Relaxed crystal structures

Cr2IrB2 (Pnnm), relaxed in r2SCAN:
{"group": "Pnnm", "cell": {"a": 7.263, "b": 9.353, "c": 2.917}, "sites": [["Cr", "4g", 0.0689, 0.1383, 0], ["Cr", "4g", 0.3099, 0.8659, 0], ["Ir", "4g", 0.1237, 0.6074, 0], ["B", "4g", 0.3754, 0.2718, 0], ["B", "4g", 0.3849, 0.461, 0]]}
